Relaxed structures: F-43m GaAs(110) on Fm-3m NaCl(110)

1 cell of GaAs(110) on 1 of NaCl(110), with [1-10] along [1-10]; the film is strained by −1.7% and −1.7% in the plane and +1.1% along its normal. The learned potential PET-MAD placed the film on the substrate, for up to three pairs of terminations. DFT then relaxed up to 6 Å on each side of the interface, with the rest of the substrate held and the rest of the film rigid, and the same atoms of each slab alone.

The interface (12 As, 10 Cl, 12 Ga and 10 Na atoms), relaxed in r2SCAN+rVV10:
44
Lattice="3.9255 0 0 0 5.5514 0 0 0 56" pbc="T T F"
Cl 1.968 0 6.822
Na 1.958 2.779 7.022
Na 0.006 0.002 8.741
Cl 3.924 2.776 8.835
Cl 1.964 0 10.761
Na 1.959 2.776 10.809
Na 0 0 12.743
Cl 0 2.776 12.743
Cl 1.963 0 14.706
Na 1.963 2.776 14.706
Na 0 0 16.669
Cl 0 2.776 16.669
Cl 1.963 0 18.631
Na 1.963 2.776 18.631
Na 3.924 0.006 20.565
Cl 3.924 2.782 20.628
Cl 1.96 0.013 22.503
Na 1.959 2.795 22.626
Na 3.921 0.058 24.404
Cl 3.921 2.741 24.606
As 1.957 5.084 26.616
Ga 3.919 3.723 26.974
Ga 1.956 0.712 28.723
As 3.918 2.126 28.778
Ga 3.918 3.521 30.785
As 1.955 4.933 30.774
Ga 1.955 0.74 32.796
As 3.918 2.15 32.796
Ga 3.918 3.515 34.816
As 1.955 4.925 34.816
Ga 1.955 0.74 36.835
As 3.918 2.15 36.835
Ga 3.918 3.515 38.855
As 1.955 4.925 38.855
Ga 1.955 0.74 40.874
As 3.918 2.15 40.874
Ga 3.918 3.515 42.894
As 1.955 4.925 42.894
Ga 1.957 0.757 44.891
As 3.919 2.176 44.932
As 1.959 4.921 46.904
Ga 3.922 3.501 47.023
Ga 1.951 1.151 48.523
As 3.915 2.349 49.21

The strained slab of F-43m GaAs(110) alone (12 As and 12 Ga atoms), relaxed in r2SCAN+rVV10:
24
Lattice="3.9255 0 0 0 5.5514 0 0 0 35.84" pbc="T T F"
As 1.946 5.133 6.556
Ga 3.908 3.935 7.241
Ga 1.954 0.732 8.742
As 3.916 2.153 8.86
As 1.951 4.957 10.832
Ga 3.914 3.537 10.874
Ga 1.949 0.746 12.87
As 3.912 2.156 12.87
Ga 3.912 3.521 14.89
As 1.949 4.931 14.89
Ga 1.949 0.746 16.909
As 3.912 2.156 16.909
Ga 3.912 3.521 18.929
As 1.949 4.931 18.929
Ga 1.949 0.746 20.948
As 3.912 2.156 20.948
Ga 3.912 3.521 22.968
As 1.949 4.931 22.968
Ga 1.951 0.763 24.965
As 3.914 2.183 25.006
As 1.953 4.927 26.978
Ga 3.917 3.507 27.098
Ga 1.945 1.157 28.597
As 3.909 2.354 29.284
